Relaxed structures: Fm-3m Cu(100) on Cmc21 Bi2GeO5(100)

9 cells of Cu(100) on 2 of Bi2GeO5(100), with [01-1] along [01-1]; the film is strained by +2.4% and +0.0% in the plane and −1.7% along its normal. The learned potential PET-MAD placed the film on the substrate, for up to three pairs of terminations. DFT then relaxed up to 6 Å on each side of the interface, with the rest of the substrate held and the rest of the film rigid, and the same atoms of each slab alone.

The interface (Bi24Cu63Ge12O60), relaxed in r2SCAN+rVV10:
159
Lattice="5.356 5.4836 0 -5.356 5.4836 0 0 0 50.4" pbc="T T F"
O -3.546 4.865 7.627
O 1.809 4.865 7.627
O -0.868 6.119 7.63
O 4.488 6.119 7.63
Bi -0.03 4.469 8.516
Bi -2.708 6.511 8.521
Bi 2.648 6.511 8.521
Bi -0.03 9.953 8.516
O -1.944 5.014 10.006
O 3.412 5.013 10.006
O -4.623 5.96 10.008
O 0.733 5.96 10.008
O -1.409 2.351 10.84
O 1.27 3.139 10.838
O -1.409 7.835 10.84
O 1.269 8.623 10.838
Ge 0.226 1.696 11.127
Ge -2.452 3.795 11.126
Ge 2.904 3.795 11.126
Ge 0.226 7.179 11.127
O 0.362 1.156 12.774
O -2.316 4.335 12.772
O 3.04 4.335 12.772
O 0.362 6.64 12.774
Bi 0.017 4.258 13.773
Bi -2.661 6.71 13.773
Bi 2.695 6.71 13.773
Bi 0.017 9.741 13.773
O -3.895 5.431 15.042
O 1.461 5.431 15.042
O -1.217 5.536 15.042
O 4.139 5.536 15.042
O 1.461 2.69 15.072
O -1.217 2.794 15.072
O 1.461 8.173 15.072
O -1.217 8.278 15.072
Bi 0.017 1.516 16.342
Bi -2.661 3.968 16.342
Bi 2.695 3.968 16.342
Bi 0.017 6.999 16.342
O 0.452 3.678 17.455
O -2.226 7.29 17.455
O 3.13 7.29 17.455
O 0.452 9.161 17.455
Ge 0.166 4.457 18.975
O -1.546 4.992 18.975
O 3.81 4.992 18.975
O -4.224 5.975 18.975
O 1.132 5.975 18.975
Ge -2.512 6.511 18.975
Ge 2.844 6.511 18.975
Ge 0.166 9.94 18.975
O 0.452 3.678 20.495
O -2.226 7.29 20.495
O 3.13 7.29 20.495
O 0.452 9.161 20.495
Bi 0.017 1.516 21.608
Bi -2.661 3.968 21.608
Bi 2.695 3.968 21.608
Bi 0.017 6.999 21.608
O 1.461 2.69 22.878
O -1.217 2.794 22.878
O -3.895 5.431 22.907
O 1.461 5.431 22.907
O -1.217 5.536 22.907
O 4.139 5.536 22.907
O 1.461 8.173 22.878
O -1.217 8.278 22.878
Bi 0.017 4.258 24.177
Bi -2.661 6.71 24.177
Bi 2.695 6.71 24.177
Bi 0.017 9.741 24.177
O 3.052 4.419 25.201
O -2.266 4.45 25.192
O 0.391 6.532 25.154
O 0.467 0.959 25.422
Ge 0.16 7.191 26.741
Ge 2.875 3.72 26.776
Ge -2.536 3.793 26.768
Ge 0.189 1.777 26.92
O -1.521 2.333 26.95
O -1.544 7.678 26.863
O 1.121 8.697 26.867
O 1.167 3.265 26.995
O 0.678 6.119 28.003
O 3.482 4.648 28.101
O -2.432 4.85 28.134
O 0.317 1.032 28.491
Bi -4.5 4.653 29.443
Bi 3.007 6.262 29.428
Bi -0.457 5.094 29.577
Bi -2.689 7.967 30.157
O -0.713 7.054 30.308
O 1.565 5.022 30.383
O 4.396 5.106 30.546
O -3.389 5.926 30.766
Cu -2.43 5.028 32.327
Cu -0.62 7.004 32.331
Cu 1.117 1.492 32.41
Cu -0.65 3.292 32.401
Cu 1.204 5.135 32.351
Cu 4.677 5.091 32.449
Cu 2.952 7.014 32.486
Cu 1.179 8.742 32.463
Cu 2.913 3.283 32.601
Cu -4.211 5.119 34.143
Cu -0.631 5.143 34.075
Cu 1.127 6.92 34.134
Cu -0.617 1.455 34.157
Cu -2.406 3.325 34.152
Cu 1.101 3.296 34.161
Cu 2.919 5.148 34.191
Cu -2.405 6.886 34.15
Cu -0.609 8.757 34.175
Cu 1.157 1.46 35.895
Cu -0.643 3.297 35.908
Cu 2.928 3.283 35.879
Cu -2.41 5.112 35.895
Cu 1.129 5.11 35.896
Cu 4.722 5.113 35.899
Cu -0.634 6.937 35.904
Cu 2.934 6.963 35.895
Cu 1.161 8.766 35.905
Cu -0.636 1.46 37.65
Cu -2.421 3.288 37.65
Cu 1.149 3.288 37.65
Cu -4.206 5.116 37.65
Cu -0.636 5.116 37.65
Cu 2.935 5.116 37.65
Cu -2.421 6.944 37.65
Cu 1.15 6.944 37.65
Cu -0.636 8.771 37.65
Cu 1.149 1.461 39.373
Cu -0.637 3.289 39.373
Cu 2.934 3.289 39.373
Cu -2.422 5.116 39.373
Cu 1.149 5.116 39.373
Cu 4.719 5.116 39.373
Cu -0.637 6.944 39.373
Cu 2.934 6.944 39.373
Cu 1.149 8.772 39.373
Cu -0.639 1.458 41.124
Cu -2.424 3.286 41.124
Cu 1.147 3.286 41.124
Cu -4.209 5.114 41.124
Cu -0.639 5.114 41.124
Cu 2.932 5.114 41.124
Cu -2.424 6.942 41.124
Cu 1.147 6.942 41.124
Cu -0.639 8.77 41.124
Cu 1.146 1.458 42.812
Cu -0.639 3.286 42.812
Cu 2.932 3.286 42.812
Cu -2.424 5.114 42.812
Cu 1.146 5.114 42.812
Cu 4.717 5.114 42.812
Cu -0.639 6.942 42.812
Cu 2.932 6.942 42.812
Cu 1.146 8.769 42.812

The strained slab of Fm-3m Cu(100) alone (Cu63), relaxed in r2SCAN+rVV10:
63
Lattice="5.356 5.4836 0 -5.356 5.4836 0 0 0 24" pbc="T T F"
Cu 1.187 1.431 6.774
Cu -0.598 3.259 6.774
Cu 2.971 3.259 6.774
Cu -2.383 5.087 6.774
Cu 1.187 5.088 6.774
Cu 4.757 5.087 6.774
Cu -0.599 6.915 6.774
Cu 2.972 6.916 6.774
Cu 1.187 8.743 6.774
Cu -0.598 1.431 8.474
Cu -2.383 3.26 8.474
Cu 1.187 3.259 8.474
Cu -4.169 5.087 8.473
Cu -0.598 5.087 8.473
Cu 2.972 5.087 8.474
Cu -2.384 6.915 8.474
Cu 1.187 6.915 8.474
Cu -0.599 8.743 8.473
Cu 1.187 1.431 10.231
Cu -0.598 3.259 10.231
Cu 2.972 3.259 10.231
Cu -2.383 5.087 10.231
Cu 1.187 5.087 10.231
Cu 4.758 5.087 10.231
Cu -0.598 6.915 10.231
Cu 2.973 6.915 10.231
Cu 1.187 8.743 10.231
Cu -0.598 1.432 12.001
Cu -2.383 3.26 12.001
Cu 1.187 3.26 12.001
Cu -4.169 5.087 12.001
Cu -0.598 5.087 12.001
Cu 2.973 5.087 12.001
Cu -2.383 6.915 12.001
Cu 1.187 6.915 12.001
Cu -0.598 8.743 12.001
Cu 1.187 1.433 13.724
Cu -0.599 3.26 13.724
Cu 2.972 3.26 13.724
Cu -2.384 5.088 13.724
Cu 1.187 5.088 13.724
Cu 4.757 5.088 13.724
Cu -0.599 6.916 13.724
Cu 2.972 6.916 13.724
Cu 1.187 8.744 13.724
Cu -0.601 1.43 15.475
Cu -2.386 3.258 15.475
Cu 1.185 3.258 15.475
Cu -4.171 5.086 15.475
Cu -0.601 5.086 15.475
Cu 2.97 5.086 15.475
Cu -2.386 6.914 15.475
Cu 1.185 6.914 15.475
Cu -0.601 8.742 15.475
Cu 1.184 1.43 17.163
Cu -0.601 3.257 17.163
Cu 2.97 3.257 17.163
Cu -2.386 5.085 17.163
Cu 1.184 5.085 17.163
Cu 4.755 5.085 17.163
Cu -0.601 6.913 17.163
Cu 2.97 6.913 17.163
Cu 1.184 8.741 17.163
